Relaxed structures from a DFT study of BuNH2 adsorbed on Ru(0001), with a quarter layer of O in hcp hollows (2×2)

They can include metastable forms and reference structures, such as a clean host or a free molecule. Learned potentials proposed many of the starting structures, and made any amorphous part.

A slab (C4H11NO4Ru64), relaxed in r2SCAN+rVV10 with the first 32 atoms held:
84
Lattice="10.788 0 0 -5.394 9.3427 0 0 0 28" pbc="T T F"
Ru 0 1.557 5
Ru 2.697 1.557 5
Ru 5.394 1.557 5
Ru 8.091 1.557 5
Ru -1.349 3.893 5
Ru 1.349 3.893 5
Ru 4.045 3.893 5
Ru 6.743 3.893 5
Ru -2.697 6.229 5
Ru 0 6.229 5
Ru 2.697 6.229 5
Ru 5.394 6.229 5
Ru -4.045 8.564 5
Ru -1.349 8.564 5
Ru 1.349 8.564 5
Ru 4.045 8.564 5
Ru 1.349 0.779 7.126
Ru 4.045 0.779 7.126
Ru 6.743 0.779 7.126
Ru 9.44 0.779 7.126
Ru 0 3.114 7.126
Ru 2.697 3.114 7.126
Ru 5.394 3.114 7.126
Ru 8.091 3.114 7.126
Ru -1.349 5.45 7.126
Ru 1.349 5.45 7.126
Ru 4.045 5.45 7.126
Ru 6.743 5.45 7.126
Ru -2.697 7.786 7.126
Ru 0 7.786 7.126
Ru 2.697 7.786 7.126
Ru 5.394 7.786 7.126
Ru 0.007 1.552 9.214
Ru 5.403 1.554 9.217
Ru -2.692 6.225 9.212
Ru 2.705 6.225 9.215
Ru 2.703 1.535 9.277
Ru 8.099 1.526 9.272
Ru -1.324 3.906 9.269
Ru 1.332 3.903 9.268
Ru 4.067 3.899 9.274
Ru 6.72 3.907 9.265
Ru 0.002 6.201 9.269
Ru 5.4 6.201 9.268
Ru -4.018 8.575 9.272
Ru -1.373 8.579 9.268
Ru 1.38 8.573 9.27
Ru 4.022 8.579 9.269
Ru 2.693 3.118 11.337
Ru 8.09 3.113 11.266
Ru -0.017 3.202 11.343
Ru 1.264 5.42 11.344
Ru 4.134 5.414 11.35
Ru 0.001 7.788 11.265
Ru 5.394 7.786 11.265
Ru 1.429 0.721 11.356
Ru 3.975 0.721 11.353
Ru 6.84 0.721 11.36
Ru 9.372 0.737 11.369
Ru 5.408 3.197 11.352
Ru -1.266 5.402 11.362
Ru 6.666 5.41 11.354
Ru -2.699 7.871 11.362
Ru 2.7 7.867 11.368
O 5.416 1.532 12.481
O 0.025 1.569 12.514
O -2.692 6.223 12.498
O 2.698 6.204 12.51
N 2.461 3.213 13.546
H 1.569 2.74 13.683
H 4.976 3.91 13.674
H 2.294 4.2 13.748
H 3.769 1.703 14.181
H 7.362 4.03 14.329
C 3.447 2.685 14.529
C 4.633 3.614 14.678
H 6.028 2.017 14.961
H 4.323 4.548 15.165
C 5.806 2.986 15.419
C 7.045 3.87 15.366
H 2.945 2.552 15.494
H 6.854 4.856 15.799
H 7.881 3.42 15.904
H 5.525 2.788 16.46

A slab (C4H11NO4Ru64), relaxed in r2SCAN+rVV10 with the first 32 atoms held:
84
Lattice="10.788 0 0 -5.394 9.3427 0 0 0 28" pbc="T T F"
Ru 0 1.557 5
Ru 2.697 1.557 5
Ru 5.394 1.557 5
Ru 8.091 1.557 5
Ru -1.349 3.893 5
Ru 1.349 3.893 5
Ru 4.045 3.893 5
Ru 6.743 3.893 5
Ru -2.697 6.229 5
Ru 0 6.229 5
Ru 2.697 6.229 5
Ru 5.394 6.229 5
Ru -4.045 8.564 5
Ru -1.349 8.564 5
Ru 1.349 8.564 5
Ru 4.045 8.564 5
Ru 1.349 0.779 7.126
Ru 4.045 0.779 7.126
Ru 6.743 0.779 7.126
Ru 9.44 0.779 7.126
Ru 0 3.114 7.126
Ru 2.697 3.114 7.126
Ru 5.394 3.114 7.126
Ru 8.091 3.114 7.126
Ru -1.349 5.45 7.126
Ru 1.349 5.45 7.126
Ru 4.045 5.45 7.126
Ru 6.743 5.45 7.126
Ru -2.697 7.786 7.126
Ru 0 7.786 7.126
Ru 2.697 7.786 7.126
Ru 5.394 7.786 7.126
Ru 0.006 1.554 9.214
Ru 5.403 1.554 9.212
Ru -2.69 6.223 9.213
Ru 2.704 6.226 9.214
Ru 2.701 1.535 9.267
Ru 8.096 1.528 9.273
Ru -1.321 3.903 9.274
Ru 1.329 3.906 9.272
Ru 4.068 3.903 9.274
Ru 6.719 3.907 9.27
Ru 0.005 6.199 9.272
Ru 5.399 6.199 9.273
Ru -4.018 8.571 9.269
Ru -1.373 8.573 9.264
Ru 1.377 8.578 9.271
Ru 4.021 8.582 9.269
Ru 1.425 0.715 11.345
Ru 3.979 0.717 11.338
Ru 2.698 3.107 11.326
Ru 8.091 3.113 11.268
Ru 0.002 7.787 11.265
Ru 5.392 7.786 11.265
Ru 6.822 0.736 11.37
Ru 9.368 0.74 11.369
Ru -0.007 3.202 11.355
Ru 5.405 3.202 11.354
Ru -1.264 5.401 11.364
Ru 1.269 5.418 11.355
Ru 4.134 5.414 11.356
Ru 6.667 5.405 11.363
Ru -2.697 7.871 11.36
Ru 2.697 7.886 11.36
O 0.029 1.559 12.512
O 5.376 1.56 12.513
O -2.691 6.225 12.496
O 2.7 6.247 12.485
N 2.732 2.862 13.508
H 3.507 2.215 13.649
H 1.882 2.345 13.735
H 3.73 4.591 14.124
H 1.991 4.61 14.38
C 2.883 3.987 14.46
H 4.47 1.868 15.453
H 5.254 3.411 15.708
C 3.115 3.507 15.884
C 4.441 2.773 16.071
H 2.282 2.868 16.203
H 3.096 4.385 16.538
C 4.69 2.386 17.522
H 5.639 1.861 17.636
H 3.899 1.731 17.894
H 4.716 3.27 18.163

A slab (C4H11NO4Ru64), relaxed in r2SCAN+rVV10 with the first 32 atoms held:
84
Lattice="10.788 0 0 -5.394 9.3427 0 0 0 28" pbc="T T F"
Ru 0 1.557 5
Ru 2.697 1.557 5
Ru 5.394 1.557 5
Ru 8.091 1.557 5
Ru -1.349 3.893 5
Ru 1.349 3.893 5
Ru 4.045 3.893 5
Ru 6.743 3.893 5
Ru -2.697 6.229 5
Ru 0 6.229 5
Ru 2.697 6.229 5
Ru 5.394 6.229 5
Ru -4.045 8.564 5
Ru -1.349 8.564 5
Ru 1.349 8.564 5
Ru 4.045 8.564 5
Ru 1.349 0.779 7.126
Ru 4.045 0.779 7.126
Ru 6.743 0.779 7.126
Ru 9.44 0.779 7.126
Ru 0 3.114 7.126
Ru 2.697 3.114 7.126
Ru 5.394 3.114 7.126
Ru 8.091 3.114 7.126
Ru -1.349 5.45 7.126
Ru 1.349 5.45 7.126
Ru 4.045 5.45 7.126
Ru 6.743 5.45 7.126
Ru -2.697 7.786 7.126
Ru 0 7.786 7.126
Ru 2.697 7.786 7.126
Ru 5.394 7.786 7.126
Ru 0.006 1.554 9.213
Ru 5.403 1.554 9.212
Ru -2.69 6.223 9.213
Ru 2.704 6.226 9.214
Ru 2.702 1.535 9.268
Ru 8.096 1.529 9.272
Ru -1.321 3.903 9.274
Ru 1.33 3.906 9.272
Ru 4.067 3.903 9.274
Ru 6.719 3.907 9.27
Ru 0.005 6.199 9.272
Ru 5.398 6.199 9.273
Ru -4.018 8.57 9.269
Ru -1.373 8.573 9.264
Ru 1.377 8.579 9.271
Ru 4.021 8.582 9.268
Ru 1.425 0.714 11.344
Ru 3.979 0.717 11.339
Ru 2.698 3.103 11.328
Ru 8.091 3.113 11.268
Ru 0.002 7.787 11.265
Ru 5.392 7.786 11.265
Ru 6.822 0.736 11.369
Ru 9.369 0.741 11.368
Ru -0.007 3.202 11.355
Ru 5.404 3.202 11.354
Ru -1.264 5.4 11.364
Ru 1.27 5.419 11.355
Ru 4.134 5.415 11.357
Ru 6.667 5.405 11.363
Ru -2.697 7.871 11.36
Ru 2.697 7.888 11.359
O 0.029 1.56 12.512
O 5.377 1.56 12.511
O -2.69 6.225 12.495
O 2.702 6.253 12.484
N 2.713 2.856 13.512
H 3.498 2.228 13.687
H 1.869 2.329 13.734
H 3.694 4.589 14.109
H 1.947 4.646 14.275
C 2.824 4.013 14.427
H 4.079 6.24 15.575
C 2.953 3.596 15.881
H 3.861 2.991 16.002
H 2.106 2.957 16.154
H 5.129 5.19 16.528
C 4.183 5.737 16.538
H 2.071 5.356 16.748
C 3.012 4.801 16.82
H 4.255 6.512 17.303
H 3.074 4.436 17.849

A slab (C4H11NO4Ru64), relaxed in rev-vdW-DF2 with the first 32 atoms held:
84
Lattice="10.8452 0 0 -5.4226 9.3922 0 0 0 28.1484" pbc="T T F"
Ru 0 1.565 5.027
Ru 2.711 1.565 5.027
Ru 5.423 1.565 5.027
Ru 8.134 1.565 5.027
Ru -1.356 3.914 5.027
Ru 1.356 3.914 5.027
Ru 4.066 3.914 5.027
Ru 6.779 3.914 5.027
Ru -2.711 6.262 5.027
Ru 0 6.262 5.027
Ru 2.711 6.262 5.027
Ru 5.423 6.262 5.027
Ru -4.066 8.609 5.027
Ru -1.356 8.609 5.027
Ru 1.356 8.609 5.027
Ru 4.066 8.609 5.027
Ru 1.356 0.783 7.164
Ru 4.066 0.783 7.164
Ru 6.779 0.783 7.164
Ru 9.49 0.783 7.164
Ru 0 3.131 7.164
Ru 2.711 3.131 7.164
Ru 5.423 3.131 7.164
Ru 8.134 3.131 7.164
Ru -1.356 5.479 7.164
Ru 1.356 5.479 7.164
Ru 4.066 5.479 7.164
Ru 6.779 5.479 7.164
Ru -2.711 7.827 7.164
Ru 0 7.827 7.164
Ru 2.711 7.827 7.164
Ru 5.423 7.827 7.164
Ru 2.717 1.545 9.324
Ru 8.141 1.537 9.318
Ru 0.006 1.56 9.264
Ru 5.43 1.562 9.267
Ru -1.334 3.926 9.315
Ru 1.341 3.923 9.316
Ru 4.086 3.919 9.322
Ru 6.756 3.926 9.312
Ru 0.001 6.236 9.316
Ru 5.427 6.236 9.315
Ru -2.706 6.258 9.264
Ru 2.719 6.258 9.265
Ru -4.042 8.619 9.318
Ru -1.379 8.624 9.315
Ru 1.384 8.618 9.317
Ru 4.045 8.623 9.316
Ru 8.133 3.129 11.327
Ru 0.001 7.829 11.327
Ru 5.422 7.827 11.328
Ru 1.434 0.724 11.415
Ru 3.999 0.726 11.412
Ru 6.874 0.726 11.42
Ru 9.423 0.743 11.428
Ru 2.706 3.133 11.403
Ru -0.019 3.215 11.4
Ru 5.437 3.211 11.411
Ru -1.276 5.431 11.421
Ru 4.153 5.443 11.411
Ru 6.703 5.439 11.415
Ru 1.272 5.452 11.403
Ru -2.714 7.909 11.422
Ru 2.713 7.905 11.428
O 5.444 1.543 12.548
O 0.025 1.577 12.581
O 2.711 6.237 12.577
O -2.706 6.255 12.565
N 2.452 3.217 13.616
H 1.552 2.735 13.741
H 4.973 3.949 13.807
H 2.277 4.211 13.821
H 3.781 1.707 14.248
C 3.433 2.685 14.61
H 7.336 4.186 14.628
C 4.604 3.632 14.805
H 6.052 2.068 15.079
H 4.262 4.56 15.301
H 2.909 2.522 15.568
C 5.765 3.011 15.576
C 6.973 3.944 15.641
H 6.72 4.896 16.134
H 7.805 3.487 16.196
H 5.437 2.742 16.596

A slab (C4H11NO4Ru64), relaxed in vdW-DF2 with the first 32 atoms held:
84
Lattice="11.1785 0 0 -5.5893 9.6809 0 0 0 29.0136" pbc="T T F"
Ru 0 1.613 5.181
Ru 2.795 1.613 5.181
Ru 5.589 1.613 5.181
Ru 8.384 1.613 5.181
Ru -1.398 4.034 5.181
Ru 1.398 4.034 5.181
Ru 4.191 4.034 5.181
Ru 6.987 4.034 5.181
Ru -2.795 6.455 5.181
Ru 0 6.455 5.181
Ru 2.795 6.455 5.181
Ru 5.589 6.455 5.181
Ru -4.191 8.874 5.181
Ru -1.398 8.874 5.181
Ru 1.398 8.874 5.181
Ru 4.191 8.874 5.181
Ru 1.398 0.807 7.384
Ru 4.191 0.807 7.384
Ru 6.987 0.807 7.384
Ru 9.782 0.807 7.384
Ru 0 3.227 7.384
Ru 2.795 3.227 7.384
Ru 5.589 3.227 7.384
Ru 8.384 3.227 7.384
Ru -1.398 5.647 7.384
Ru 1.398 5.647 7.384
Ru 4.191 5.647 7.384
Ru 6.987 5.647 7.384
Ru -2.795 8.068 7.384
Ru 0 8.068 7.384
Ru 2.795 8.068 7.384
Ru 5.589 8.068 7.384
Ru 0.006 1.609 9.541
Ru 5.596 1.61 9.542
Ru -2.79 6.451 9.539
Ru 2.801 6.451 9.542
Ru 2.8 1.592 9.618
Ru 8.391 1.578 9.608
Ru -1.371 4.049 9.604
Ru 1.38 4.044 9.608
Ru 4.212 4.041 9.615
Ru 6.96 4.05 9.599
Ru 0.001 6.423 9.605
Ru 5.593 6.423 9.605
Ru -4.162 8.887 9.608
Ru -1.426 8.892 9.603
Ru 1.431 8.886 9.608
Ru 4.164 8.891 9.605
Ru 8.382 3.225 11.666
Ru 0.001 8.07 11.667
Ru 5.588 8.068 11.668
Ru 1.49 0.737 11.769
Ru 4.111 0.741 11.766
Ru 7.095 0.744 11.779
Ru 9.7 0.758 11.785
Ru 2.79 3.23 11.755
Ru -0.021 3.33 11.754
Ru 5.606 3.325 11.759
Ru -1.305 5.593 11.776
Ru 1.298 5.614 11.757
Ru 4.295 5.604 11.764
Ru 6.899 5.599 11.77
Ru -2.797 8.164 11.777
Ru 2.796 8.164 11.784
O 0.027 1.626 12.921
O 5.607 1.601 12.894
O -2.79 6.446 12.91
O 2.795 6.429 12.916
N 2.538 3.305 14.073
H 1.655 2.808 14.201
H 5.047 4.139 14.347
H 2.346 4.286 14.287
H 3.933 1.836 14.69
C 3.545 2.777 15.077
C 4.683 3.776 15.315
H 7.407 4.484 15.26
H 6.217 2.277 15.548
H 4.297 4.655 15.848
H 3.021 2.568 16.016
C 5.871 3.166 16.086
C 7.037 4.162 16.238
H 7.87 3.712 16.781
H 6.724 5.057 16.784
H 5.537 2.829 17.075
